Relaxed point defects in DyBO3 (P-1)

Each is one defect in a periodic cell, named by the atoms that it adds and removes. Nearby atoms may have rearranged, and its site needn't be the most stable one. Unless it was free, the lattice is the bulk crystal's, which may come from another functional.

One interstitial N atom (B20Dy20NO60, charge +3), loosely relaxed in r2SCAN:
101
Lattice="8.088 -6.0208 -0.026 -6.0642 -6.967 5.9712 -8.3031 -5.1389 -5.9845" pbc="T T T"
O -7.046 -6.831 -5.252
O -5.136 -8.934 -5.247
Dy -4.842 -6.678 -4.898
O -3.354 -10.374 -4.769
O -0.808 -11.402 -4.57
Dy -1.366 -9.272 -4.531
B -8.189 -6.541 -4.54
B -4.521 -9.795 -4.325
O -8.787 -7.615 -3.868
O -2.804 -7.588 -3.929
B 1.175 -8.949 -3.701
O -5.151 -9.989 -3.152
O 0.529 -7.718 -3.102
O 1.672 -9.846 -2.887
O -5.401 -7.142 -2.853
O -3.33 -13.167 -2.809
O -1.596 -9.451 -2.239
O -7.95 -9.489 -2.13
O -3.498 -3.508 -1.894
B 0.059 -7.572 -1.753
Dy -7.481 -13.942 -1.684
B -4.022 -13.491 -1.704
B -8.272 -10.696 -1.694
Dy -3.251 -7.851 -1.653
Dy -9.385 -7.696 -1.653
B -6.012 -7.394 -1.681
O -7.501 -11.736 -1.519
B -2.178 -10.483 -1.508
Dy 2.949 -7.94 -1.513
O 2.413 -5.791 -1.474
B 1.801 -4.588 -1.466
O -1.449 -11.616 -1.392
O -0.996 -6.804 -1.391
O -5.181 -12.901 -1.251
Dy -12.137 -10.668 -1.296
O -3.463 -5.73 -1.253
B -4.154 -4.578 -1.267
O -9.685 -10.861 -1.178
O -7.178 -6.823 -1.214
O 5.011 -6.767 -1.164
Dy -5.555 -10.574 -1.075
Dy 0.55 -10.583 -1.06
Dy -1.476 -4.561 -1.006
O -3.442 -14.439 -0.834
O -3.345 -10.214 -0.831
O -5.375 -8.259 -0.788
O 0.764 -8.249 -0.797
O 0.731 -4.196 -0.685
O -1.237 -2.159 -0.74
O 2.781 -10.3 -0.615
N -9.716 -10.723 0.122
O -10.83 -10.986 0.618
O -7.085 -13.788 0.676
O -0.864 -9.858 0.721
O -9.001 -7.991 0.679
O -2.867 -7.873 0.72
O -6.91 -9.909 0.782
O 3.244 -7.827 0.813
O -2.86 -3.793 0.795
O -5.114 -15.899 0.925
Dy -4.759 -13.538 0.924
Dy -6.694 -7.545 1.061
Dy -0.621 -7.546 1.065
Dy 5.51 -7.499 1.1
O -2.742 -12.491 1.185
O -5.1 -11.334 1.188
O 0.905 -11.321 1.224
O -1.1 -5.275 1.264
B -2.038 -13.636 1.384
B -8.197 -13.482 1.425
B -4.018 -7.573 1.42
O -4.729 -6.415 1.395
O 1.35 -6.367 1.354
O -8.872 -12.303 1.523
B 2.063 -7.514 1.456
B -0.266 -10.723 1.64
Dy -2.995 -10.285 1.57
Dy 3.07 -10.231 1.614
Dy 1.058 -4.183 1.605
B -6.22 -10.713 1.688
B -2.275 -4.68 1.688
Dy -8.773 -9.996 2.072
O -4.642 -8.636 2.091
O 1.431 -8.578 2.11
O -2.573 -14.594 2.238
O -0.934 -10.938 2.797
O -2.955 -4.913 2.833
O -6.73 -10.868 2.941
O -7.569 -8.234 3.052
O -1.266 -8.05 3.119
O -3.609 -10.529 3.811
O 2.386 -10.478 3.831
Dy -5.208 -8.892 4.32
B -7.998 -8.312 4.346
B -1.948 -8.29 4.261
B 1.687 -11.532 4.441
O -5.751 -6.694 4.502
O -3.161 -7.753 4.667
Dy -1.636 -11.514 4.811
O 0.583 -11.151 5.155
O -1.301 -9.104 5.201

One interstitial N atom (B20Dy20NO60, charge -2, atomic moments summing to 0.7 μB), loosely relaxed in r2SCAN:
101
Lattice="8.088 -6.0208 -0.026 -6.0642 -6.967 5.9712 -8.3031 -5.1389 -5.9845" pbc="T T T"
O -5.073 -9.015 -5.19
O -7.035 -6.963 -5.214
Dy -4.74 -6.706 -4.921
O -3.244 -10.388 -4.729
O -0.793 -11.479 -4.623
B -8.184 -6.621 -4.544
Dy -1.162 -9.234 -4.401
B -4.433 -9.853 -4.268
B 1.647 -9.832 -4.339
O -8.815 -7.67 -3.85
O -2.638 -7.478 -3.791
O -5.04 -10.074 -3.09
O 1.113 -10.012 -3.118
O -3.388 -13.238 -2.866
O 0.679 -7.226 -2.875
O -5.385 -7.207 -2.827
O -3.573 -3.509 -2.19
O -7.734 -9.479 -2.093
O -1.66 -9.517 -2.147
B -4.044 -13.454 -1.707
Dy 2.867 -7.904 -1.665
Dy -3.242 -7.838 -1.659
B -6.022 -7.434 -1.66
B 0.095 -7.422 -1.675
Dy -7.419 -13.923 -1.627
Dy -9.372 -7.865 -1.632
O -7.645 -11.718 -1.481
B -8.363 -10.572 -1.497
O -1.532 -11.715 -1.375
B -2.251 -10.562 -1.435
O 2.565 -5.746 -1.382
B 1.884 -4.571 -1.381
B -4.173 -4.533 -1.44
O -5.208 -12.865 -1.281
O -3.49 -5.685 -1.35
Dy -1.416 -4.515 -1.309
O -7.187 -6.839 -1.219
O -1.042 -6.827 -1.183
O 4.963 -6.842 -1.196
Dy -11.809 -10.641 -1.128
Dy 0.463 -10.586 -1.109
Dy -5.68 -10.605 -0.978
O -9.554 -10.281 -0.869
O -3.422 -14.32 -0.797
O 2.753 -10.228 -0.79
O -5.399 -8.298 -0.751
O 0.753 -8.273 -0.776
O -3.396 -10.277 -0.731
O -1.251 -2.145 -0.741
O 0.782 -4.295 -0.612
O -6.996 -13.982 0.61
O -5.074 -15.961 0.729
O -0.923 -9.884 0.737
O -9.005 -7.934 0.708
O -2.857 -7.804 0.695
O -2.856 -3.843 0.723
O 3.245 -7.867 0.751
O -8.991 -12.457 0.87
O -7.09 -10.001 0.9
Dy -4.785 -13.601 1.044
Dy -6.746 -7.657 1.127
Dy -0.613 -7.535 1.077
Dy 5.513 -7.539 1.07
O -11.353 -11.367 1.175
O -5.173 -11.376 1.194
O 0.891 -11.321 1.175
O -2.74 -12.468 1.316
O -4.786 -6.413 1.273
O -1.051 -5.276 1.292
B -2.064 -13.635 1.379
B 2.084 -7.562 1.426
B -4.013 -7.526 1.382
O 1.388 -6.403 1.361
B -7.969 -13.299 1.503
Dy -9.227 -10.36 1.482
B -0.28 -10.749 1.632
Dy -3.074 -10.309 1.626
Dy 3.089 -10.268 1.585
B -2.252 -4.707 1.633
Dy 1.099 -4.222 1.648
B -6.43 -10.97 1.887
O -2.687 -14.675 2.068
O -4.564 -8.563 2.114
O 1.463 -8.617 2.095
N -7.391 -12.155 2.321
O -0.904 -10.987 2.803
O -2.955 -4.951 2.777
O -1.247 -8.111 3.097
O -6.24 -10.377 3.161
O -7.424 -7.931 3.164
O 2.487 -10.445 3.826
O -3.543 -10.502 3.902
Dy -5.188 -8.842 4.319
B -1.871 -8.364 4.266
B -7.979 -8.276 4.333
B 1.897 -11.516 4.503
O -5.456 -6.63 4.584
O -3.013 -7.763 4.735
Dy -1.511 -11.534 4.859
O -1.25 -9.274 5.122
O 0.735 -11.249 5.189

One interstitial N atom (B20Dy20NO60, atomic moments summing to 0.8 μB), loosely relaxed in r2SCAN:
101
Lattice="8.088 -6.0208 -0.026 -6.0642 -6.967 5.9712 -8.3031 -5.1389 -5.9845" pbc="T T T"
O -6.963 -7.214 -5.419
Dy -4.792 -6.659 -5.056
O -3.194 -10.403 -4.751
O -0.805 -11.184 -4.708
B -4.405 -9.878 -4.359
Dy -1.229 -9.059 -4.434
B 1.531 -10.021 -4.215
N -7.662 -5.32 -4.172
B -7.477 -6.835 -4.128
O -8.658 -7.561 -3.771
O -2.826 -7.512 -3.831
O -5.067 -10.099 -3.208
O -6.226 -7.25 -3.217
O -3.363 -13.258 -2.865
O 0.55 -7.114 -2.888
O 1.576 -9.693 -2.848
O -1.578 -9.479 -2.192
O -7.75 -9.53 -2.133
O -3.608 -3.506 -2.095
B -6.263 -7.422 -1.829
Dy -7.359 -13.897 -1.671
B -4.031 -13.459 -1.703
Dy 2.82 -7.955 -1.7
B 0.055 -7.358 -1.671
Dy -9.383 -7.87 -1.616
B -2.216 -10.532 -1.502
Dy -3.131 -7.866 -1.522
O -3.591 -5.739 -1.475
O 2.592 -5.739 -1.483
B 1.86 -4.599 -1.52
O -7.647 -11.73 -1.381
O -1.525 -11.681 -1.434
B -8.359 -10.573 -1.433
B -4.244 -4.552 -1.417
O -5.199 -12.86 -1.28
Dy -5.654 -10.584 -1.152
O -1.113 -6.805 -1.163
O 5.061 -6.808 -1.218
Dy 0.505 -10.523 -1.104
O -5.348 -8.172 -1.14
O -7.257 -6.81 -1.127
Dy -1.539 -4.531 -1.124
Dy -11.797 -10.604 -1.006
O -3.43 -14.32 -0.775
O -3.376 -10.197 -0.821
O 0.727 -8.189 -0.771
O 0.691 -4.346 -0.845
O -1.228 -2.227 -0.793
O -9.513 -10.261 -0.745
O 2.768 -10.278 -0.64
O -7.071 -13.848 0.725
O -0.884 -9.858 0.719
O -6.978 -9.825 0.705
O -8.986 -7.847 0.734
O 3.278 -3.907 0.696
O -2.849 -7.858 0.771
O 3.335 -7.87 0.751
O -2.798 -3.856 0.786
O -5.137 -15.963 0.866
Dy -4.762 -13.63 1.082
Dy -6.727 -7.52 1.086
Dy -0.562 -7.531 1.087
Dy 5.659 -7.548 1.081
O -8.912 -12.349 1.224
O -11.39 -11.435 1.161
O -5.212 -11.31 1.171
O 0.924 -11.278 1.23
O -2.794 -12.432 1.25
O -4.725 -6.409 1.334
O 1.436 -6.427 1.292
O -1.008 -5.279 1.27
B -2.06 -13.564 1.374
B -8.219 -13.474 1.394
B -4.021 -7.557 1.432
B 2.167 -7.566 1.395
B -6.378 -10.717 1.609
B -0.267 -10.725 1.633
Dy -3.028 -10.284 1.584
Dy -9.159 -10.222 1.607
Dy 3.158 -10.239 1.632
Dy 1.126 -4.292 1.561
B -2.19 -4.719 1.71
O -2.661 -14.6 2.083
O -4.655 -8.619 2.069
O 1.53 -8.598 2.103
O -7.041 -10.958 2.765
O -0.947 -10.977 2.773
O -2.84 -4.945 2.869
O -7.368 -8.119 3.088
O -1.163 -8.115 3.101
O -3.6 -10.477 3.805
O 2.574 -10.435 3.873
Dy -5.196 -8.819 4.344
B -7.953 -8.334 4.285
B -1.823 -8.326 4.25
B 1.921 -11.477 4.538
O -5.49 -6.63 4.637
O -2.997 -7.746 4.676
Dy -1.5 -11.553 4.824
O 0.743 -11.123 5.162
O -1.2 -9.183 5.169

One interstitial N atom (B20Dy20NO60, charge +2, atomic moments summing to 0.8 μB), loosely relaxed in r2SCAN:
101
Lattice="8.088 -6.0208 -0.026 -6.0642 -6.967 5.9712 -8.3031 -5.1389 -5.9845" pbc="T T T"
O -6.969 -7.001 -5.352
Dy -4.77 -6.669 -5.049
O -3.192 -10.368 -4.771
B 1.654 -9.836 -4.513
O -0.86 -11.17 -4.444
B -4.402 -9.861 -4.358
Dy -1.206 -8.95 -4.38
B -7.476 -6.946 -4.039
O -8.667 -7.691 -3.798
O -2.804 -7.473 -3.835
N 0.141 -11.507 -3.723
O 0.936 -10.393 -3.335
O -5.074 -10.135 -3.226
O -6.257 -7.309 -3.186
O 0.401 -7.457 -3.055
O -3.357 -13.272 -2.863
O -1.605 -9.488 -2.162
O -7.703 -9.535 -2.126
O -3.57 -3.466 -2.128
B -6.28 -7.46 -1.789
B 0.04 -7.494 -1.755
Dy -7.355 -13.895 -1.683
B -4.022 -13.455 -1.696
Dy -9.372 -7.898 -1.586
Dy 2.985 -7.838 -1.553
B -2.249 -10.537 -1.477
Dy -3.138 -7.852 -1.516
O -3.567 -5.711 -1.499
O 2.559 -5.702 -1.494
B -4.226 -4.532 -1.502
B 1.879 -4.527 -1.5
O -7.642 -11.734 -1.387
O -1.557 -11.693 -1.387
B -8.338 -10.573 -1.444
O -5.189 -12.857 -1.269
Dy -11.735 -10.591 -1.179
Dy -5.639 -10.577 -1.155
O -1.043 -6.829 -1.202
O 5.062 -6.793 -1.198
O -5.342 -8.176 -1.112
O -7.275 -6.836 -1.094
Dy -1.507 -4.533 -1.134
Dy 0.431 -10.571 -0.97
O 2.692 -10.241 -0.865
O 0.787 -8.273 -0.87
O -3.414 -14.305 -0.762
O -9.499 -10.238 -0.775
O -3.394 -10.195 -0.79
O 0.723 -4.245 -0.812
O -1.218 -2.198 -0.756
O -5.081 -15.899 0.739
O -7.07 -13.774 0.701
O -6.95 -9.815 0.716
O -2.819 -3.855 0.73
O 3.273 -3.858 0.715
O -0.881 -9.863 0.761
O -8.997 -7.871 0.79
O 3.345 -7.888 0.759
O -2.839 -7.846 0.757
Dy -4.754 -13.536 1.066
Dy 5.629 -7.563 1.098
Dy -6.715 -7.534 1.117
Dy -0.558 -7.543 1.064
O -8.941 -12.31 1.223
O -11.329 -11.32 1.158
O -5.175 -11.288 1.194
O 0.934 -11.272 1.216
O 1.437 -6.456 1.24
O -1.015 -5.286 1.207
O -2.773 -12.419 1.322
O -4.726 -6.399 1.278
B -2.069 -13.571 1.432
B -8.214 -13.415 1.382
B 2.16 -7.588 1.396
B -4.01 -7.541 1.418
B -6.347 -10.703 1.621
Dy -3.027 -10.253 1.612
Dy 3.141 -10.261 1.597
Dy -9.096 -10.172 1.605
B -2.191 -4.719 1.635
Dy 1.139 -4.346 1.569
B -0.241 -10.714 1.682
O -2.703 -14.606 2.135
O -4.638 -8.578 2.097
O 1.528 -8.618 2.083
O -7.008 -10.958 2.77
O -0.866 -10.951 2.839
O -2.843 -4.954 2.793
O -7.349 -8.1 3.122
O -1.171 -8.096 3.087
O 2.581 -10.455 3.822
O -3.556 -10.424 3.835
B -1.808 -8.306 4.249
B -7.933 -8.32 4.314
Dy -5.181 -8.781 4.379
B 1.944 -11.46 4.559
O -2.973 -7.719 4.703
O -5.462 -6.607 4.702
Dy -1.467 -11.505 4.857
O 0.794 -11.094 5.229
O -1.187 -9.164 5.171

One interstitial Co atom (B20CoDy20O60, charge +3), loosely relaxed in r2SCAN:
101
Lattice="8.088 -6.0208 -0.026 -6.0642 -6.967 5.9712 -8.3031 -5.1389 -5.9845" pbc="T T T"
O -5.111 -8.904 -5.226
O -7.144 -6.456 -5.207
Dy -4.722 -6.597 -4.89
O -3.241 -10.278 -4.799
O -0.91 -11.458 -4.288
B 1.694 -10.026 -4.339
B -4.429 -9.747 -4.329
B -8.193 -6.584 -4.294
Dy -1.096 -9.142 -4.165
O -8.658 -7.716 -3.768
O -2.714 -7.585 -3.842
O -5.038 -10.034 -3.16
O 1.166 -10.002 -3.117
O 0.36 -7.387 -3.074
O -5.511 -7.195 -2.925
O -3.378 -13.237 -2.811
O -7.724 -9.49 -2.067
O -1.636 -9.472 -2.053
O -3.522 -3.487 -2.118
B 0.009 -7.451 -1.758
Dy -7.424 -13.803 -1.729
B -4.073 -13.475 -1.674
B -6.073 -7.403 -1.714
Dy -9.379 -7.856 -1.561
Dy 2.881 -7.902 -1.648
Dy -3.29 -7.844 -1.602
O -7.64 -11.702 -1.377
O -1.542 -11.699 -1.354
B -8.342 -10.55 -1.426
B -2.253 -10.553 -1.401
O -3.516 -5.688 -1.357
O 2.451 -5.736 -1.369
B -4.185 -4.517 -1.439
B 1.835 -4.538 -1.403
O -5.228 -12.853 -1.261
O 4.921 -6.806 -1.262
Dy -11.656 -10.662 -1.173
O -7.222 -6.815 -1.221
O -1.081 -6.788 -1.222
Dy -5.656 -10.566 -1.084
Dy 0.466 -10.573 -1.076
Dy -1.493 -4.613 -1.086
O 0.739 -8.221 -0.862
O -3.516 -14.381 -0.752
O -9.518 -10.269 -0.77
O 2.751 -10.203 -0.786
O -5.402 -8.237 -0.808
O -3.419 -10.254 -0.744
O 0.752 -4.098 -0.649
O -1.041 -1.513 -0.587
Co -6.28 -18.115 -0.037
O -5.24 -16.59 0.553
O -7.033 -14.008 0.616
O -2.864 -7.851 0.708
O 3.236 -7.834 0.735
O -2.766 -3.722 0.718
O -7.02 -9.884 0.83
O -0.88 -9.867 0.773
O -9.033 -7.901 0.751
Dy -6.751 -7.533 1.041
Dy -4.79 -13.491 1.051
Dy -0.631 -7.538 1.051
Dy 5.376 -7.442 1.139
O -11.202 -11.298 1.229
O -5.2 -11.316 1.19
O 0.941 -11.289 1.185
O -1.054 -5.25 1.225
O -8.732 -12.37 1.335
O -2.766 -12.416 1.323
O -4.741 -6.405 1.319
O 1.357 -6.402 1.342
B -8.116 -13.568 1.368
B -2.097 -13.587 1.405
B -4.029 -7.551 1.366
B 2.06 -7.553 1.391
Dy 3.098 -10.249 1.527
Dy -2.99 -10.259 1.566
Dy -9.161 -10.203 1.611
B -2.209 -4.629 1.639
B -6.291 -10.653 1.726
B -0.208 -10.7 1.68
Dy 1.14 -4.3 1.697
O -4.647 -8.632 2.019
O 1.441 -8.613 2.032
O -2.761 -14.617 2.084
O -2.904 -4.867 2.776
O -0.766 -10.907 2.892
O -6.641 -10.717 3.042
O -7.449 -8.102 3.083
O -1.245 -8.069 3.126
O 2.375 -10.387 3.733
O -3.567 -10.521 3.808
Dy -5.186 -8.961 4.13
B 1.91 -11.519 4.26
B -1.853 -8.357 4.295
B -7.975 -8.079 4.305
O -5.372 -6.645 4.253
O -3.042 -7.826 4.765
Dy -1.556 -11.506 4.855
O 0.862 -11.648 5.174
O -1.172 -9.2 5.192

One interstitial Co atom (B20CoDy20O60, charge +1, atomic moments summing to 2 μB), loosely relaxed in r2SCAN:
101
Lattice="8.088 -6.0208 -0.026 -6.0642 -6.967 5.9712 -8.3031 -5.1389 -5.9845" pbc="T T T"
O -7.068 -6.992 -5.299
Dy -4.855 -6.79 -5.132
O -3.253 -10.405 -4.781
O -0.785 -11.509 -4.64
B -8.199 -6.661 -4.579
Dy -1.131 -9.349 -4.414
B -4.435 -9.847 -4.346
B 1.694 -9.792 -4.331
O -8.813 -7.702 -3.884
O -2.726 -7.739 -3.893
O -5.057 -10.023 -3.167
O 1.252 -10.018 -3.078
Co -4.544 -5.261 -3.073
O -3.432 -13.235 -2.883
O 0.694 -7.194 -2.897
O -5.387 -7.134 -2.913
O -7.762 -9.547 -2.154
O -1.6 -9.54 -2.158
O -3.618 -3.503 -2.075
B -4.046 -13.45 -1.702
Dy -9.373 -7.884 -1.652
B -6.009 -7.385 -1.716
B 0.072 -7.399 -1.722
Dy -7.372 -13.9 -1.648
Dy -3.218 -7.904 -1.629
Dy 2.835 -7.842 -1.648
B -2.231 -10.583 -1.468
B 1.868 -4.532 -1.472
O -1.533 -11.737 -1.382
B -8.359 -10.584 -1.439
O 2.575 -5.687 -1.423
O -5.214 -12.867 -1.25
O -7.652 -11.736 -1.349
O -7.168 -6.806 -1.261
O -1.108 -6.823 -1.289
O 5.013 -6.819 -1.262
O -3.55 -5.696 -1.231
B -4.241 -4.493 -1.249
Dy -11.76 -10.607 -1.11
Dy -5.649 -10.589 -1.126
Dy 0.455 -10.561 -1.079
Dy -1.51 -4.543 -1.102
O -3.407 -14.303 -0.794
O -3.39 -10.25 -0.8
O -5.365 -8.245 -0.834
O 0.715 -8.226 -0.796
O 0.712 -4.241 -0.784
O -1.256 -2.209 -0.788
O -9.504 -10.275 -0.735
O 2.708 -10.165 -0.605
O -7.052 -13.855 0.731
O -6.973 -9.865 0.721
O -0.898 -9.875 0.732
O -8.975 -7.86 0.71
O -2.873 -7.87 0.724
O 3.253 -7.804 0.729
O 3.211 -3.898 0.698
O -5.054 -15.937 0.76
O -2.876 -3.837 0.76
Dy -4.769 -13.582 1.048
Dy -0.622 -7.543 1.037
Dy -6.709 -7.526 1.053
Dy 5.491 -7.533 1.055
O -11.312 -11.346 1.164
O -5.18 -11.306 1.189
O 0.915 -11.3 1.214
O -1.062 -5.266 1.184
O -2.771 -12.448 1.308
O 1.358 -6.399 1.335
B -8.202 -13.614 1.445
B -2.045 -13.587 1.378
B -4.025 -7.553 1.409
B 2.095 -7.536 1.413
O -4.721 -6.391 1.371
O -8.953 -12.465 1.473
B -6.342 -10.722 1.636
B -0.262 -10.728 1.644
Dy -3.029 -10.271 1.587
Dy -9.059 -10.182 1.571
Dy 1.068 -4.251 1.589
Dy 3.11 -10.231 1.664
B -2.222 -4.686 1.659
O -2.622 -14.646 2.088
O -4.659 -8.61 2.071
O 1.503 -8.589 2.114
O -0.903 -10.957 2.805
O -6.977 -10.937 2.808
O -2.807 -4.896 2.856
O -7.388 -8.146 3.072
O -1.191 -8.077 3.072
O -3.59 -10.44 3.822
O 2.555 -10.431 3.877
B -1.838 -8.317 4.216
Dy -5.224 -8.799 4.285
B -7.979 -8.344 4.271
B 1.922 -11.49 4.533
O -5.469 -6.63 4.601
O -3.02 -7.754 4.66
Dy -1.482 -11.537 4.825
O -1.206 -9.183 5.129
O 0.76 -11.183 5.203

One interstitial Co atom (B20CoDy20O60, charge -1), loosely relaxed in r2SCAN:
101
Lattice="8.088 -6.0208 -0.026 -6.0642 -6.967 5.9712 -8.3031 -5.1389 -5.9845" pbc="T T T"
O -7.035 -6.946 -5.229
Dy -4.72 -6.654 -4.904
O -3.244 -10.375 -4.773
O -0.782 -11.462 -4.614
B -8.175 -6.605 -4.541
Dy -1.107 -9.213 -4.398
B -4.422 -9.813 -4.339
B 1.692 -9.788 -4.347
O -8.806 -7.657 -3.849
O -2.715 -7.601 -3.828
O -5.047 -10.022 -3.164
Co -0.526 -5.606 -3.18
O 1.177 -9.997 -3.127
O 0.181 -7.397 -3.036
O -3.402 -13.207 -2.861
O -5.413 -7.192 -2.85
O -1.572 -9.519 -2.154
O -7.74 -9.506 -2.12
O -3.556 -3.538 -2.145
B -4.039 -13.443 -1.696
B -0.045 -7.53 -1.689
B -6.023 -7.425 -1.672
Dy -7.434 -13.94 -1.632
Dy -9.367 -7.872 -1.62
Dy -3.248 -7.867 -1.643
Dy 2.948 -7.924 -1.595
O -7.666 -11.742 -1.475
B -8.365 -10.585 -1.483
B -2.212 -10.557 -1.477
O 2.506 -5.762 -1.459
B 1.845 -4.575 -1.452
O -1.517 -11.72 -1.385
B -4.191 -4.558 -1.416
O -5.212 -12.865 -1.263
O -3.511 -5.71 -1.294
O -7.191 -6.849 -1.21
O 4.995 -6.826 -1.222
Dy -11.807 -10.628 -1.098
Dy -5.66 -10.583 -1.114
Dy 0.485 -10.595 -1.145
O -1.111 -6.905 -1.073
Dy -1.505 -4.515 -1.025
O 0.793 -8.251 -0.871
O -3.408 -14.305 -0.799
O -9.535 -10.283 -0.823
O -3.373 -10.232 -0.832
O 2.75 -10.224 -0.76
O -5.39 -8.282 -0.764
O 0.758 -4.239 -0.667
O -1.255 -2.18 -0.731
O -7.069 -13.983 0.568
O -5.04 -15.923 0.72
O -0.866 -9.854 0.711
O 3.228 -3.851 0.724
O -7.079 -10.004 0.767
O -9.025 -7.927 0.757
O -2.884 -7.865 0.761
O 3.257 -7.824 0.753
O -2.886 -3.81 0.794
Dy -4.834 -13.538 1.022
O -5.038 -11.131 1.048
Dy -6.749 -7.61 1.094
Dy -0.607 -7.535 1.109
Dy 5.528 -7.487 1.106
O -8.924 -12.412 1.191
O -11.308 -11.318 1.154
O 0.907 -11.325 1.181
O -2.766 -12.438 1.311
O -4.771 -6.407 1.322
O 1.379 -6.376 1.345
O -1.074 -5.244 1.267
B -2.097 -13.604 1.408
B -4.041 -7.547 1.426
B 2.087 -7.53 1.416
Dy -9.202 -10.302 1.541
B -7.992 -13.415 1.582
B -6.296 -10.839 1.632
B -0.257 -10.729 1.621
Dy 3.076 -10.27 1.609
Dy -3.023 -10.233 1.574
Dy 1.123 -4.176 1.634
B -2.259 -4.68 1.692
O -2.733 -14.627 2.125
O -4.649 -8.578 2.138
O 1.465 -8.593 2.074
O -0.89 -10.949 2.792
O -2.919 -4.933 2.838
O -6.617 -10.711 2.999
O -7.379 -8.072 3.142
O -1.285 -8.119 3.095
O -3.596 -10.498 3.83
O 2.49 -10.453 3.824
Dy -5.209 -8.841 4.335
B -1.897 -8.352 4.273
B -7.968 -8.317 4.322
B 1.887 -11.524 4.497
O -5.47 -6.643 4.588
O -3.047 -7.764 4.737
Dy -1.513 -11.52 4.837
O -1.254 -9.227 5.148
O 0.719 -11.251 5.162

One interstitial Co atom (B20CoDy20O60, charge -3), loosely relaxed in r2SCAN:
101
Lattice="8.088 -6.0208 -0.026 -6.0642 -6.967 5.9712 -8.3031 -5.1389 -5.9845" pbc="T T T"
O -7.072 -6.989 -5.226
Dy -4.772 -6.772 -4.981
O -3.287 -10.437 -4.768
O -0.771 -11.474 -4.561
Dy -1.23 -9.265 -4.506
B -8.201 -6.637 -4.532
B -4.46 -9.855 -4.334
B 1.763 -9.797 -4.262
O -2.837 -7.72 -3.943
O -8.849 -7.68 -3.85
O -5.081 -10.037 -3.154
O 1.434 -9.886 -2.959
O -5.388 -7.156 -2.862
O 0.722 -7.206 -2.864
O -3.404 -13.207 -2.84
O -1.546 -9.483 -2.208
O -7.751 -9.44 -2.087
O -3.592 -3.544 -2.068
B -4.075 -13.428 -1.686
Dy 2.852 -7.949 -1.729
Dy -3.214 -7.798 -1.726
B -6.002 -7.376 -1.684
B 0.11 -7.407 -1.679
Dy -7.478 -13.876 -1.644
Dy -9.397 -7.845 -1.586
O -7.632 -11.669 -1.47
B -8.365 -10.528 -1.46
B -2.201 -10.506 -1.516
O -1.525 -11.678 -1.417
O 2.516 -5.777 -1.371
B 1.84 -4.598 -1.4
O -5.245 -12.825 -1.292
O -1.052 -6.794 -1.258
B -4.201 -4.553 -1.322
O 4.948 -6.867 -1.245
O -7.17 -6.795 -1.24
O -3.533 -5.712 -1.212
Dy 0.488 -10.563 -1.112
Dy -5.665 -10.524 -1.061
Dy -1.48 -4.427 -1.114
Dy -11.779 -10.621 -1.014
O -3.361 -10.182 -0.865
O -3.474 -14.292 -0.772
O -9.53 -10.258 -0.795
O -5.364 -8.232 -0.783
O 0.736 -8.24 -0.758
O 2.741 -10.229 -0.66
O -1.255 -2.116 -0.724
O 0.766 -4.27 -0.602
O -7.07 -14.157 0.512
O -0.909 -13.742 0.639
O -0.919 -9.875 0.707
O -2.857 -7.801 0.692
O 3.192 -3.917 0.715
O -5.047 -15.975 0.833
O -9.006 -12.632 0.776
O -7.043 -9.865 0.841
O 3.243 -7.84 0.774
O -2.889 -3.818 0.827
Dy -4.947 -13.489 1.042
O -5.07 -11.172 1.027
Dy -0.639 -7.525 1.049
Dy -6.766 -7.605 1.098
Dy 5.481 -7.536 1.081
O -11.318 -11.414 1.171
O 0.901 -11.286 1.187
O -4.774 -6.4 1.335
O -1.09 -5.272 1.304
B -2.063 -13.649 1.395
O -2.859 -12.533 1.396
B -4.007 -7.522 1.394
B 2.069 -7.548 1.417
O 1.357 -6.394 1.362
B -8.046 -13.46 1.5
Dy -9.026 -10.66 1.613
B -0.29 -10.742 1.608
Dy -3.069 -10.313 1.574
Dy 3.063 -10.255 1.645
Dy 1.086 -4.212 1.64
B -6.343 -10.849 1.734
B -2.271 -4.698 1.717
O -2.503 -14.756 2.086
O -4.546 -8.569 2.119
O 1.437 -8.602 2.084
Co -6.993 -12.374 2.715
O -0.948 -11.008 2.751
O -2.935 -4.938 2.873
O -6.228 -10.481 3.123
O -1.247 -8.064 3.086
O -7.364 -7.95 3.168
O -3.577 -10.547 3.857
O 2.423 -10.431 3.862
B -1.904 -8.382 4.225
Dy -5.201 -8.86 4.291
B -7.977 -8.267 4.317
B 1.885 -11.553 4.494
O -5.401 -6.624 4.584
O -3.037 -7.786 4.711
Dy -1.557 -11.584 4.79
O -1.304 -9.346 5.024
O 0.688 -11.405 5.146
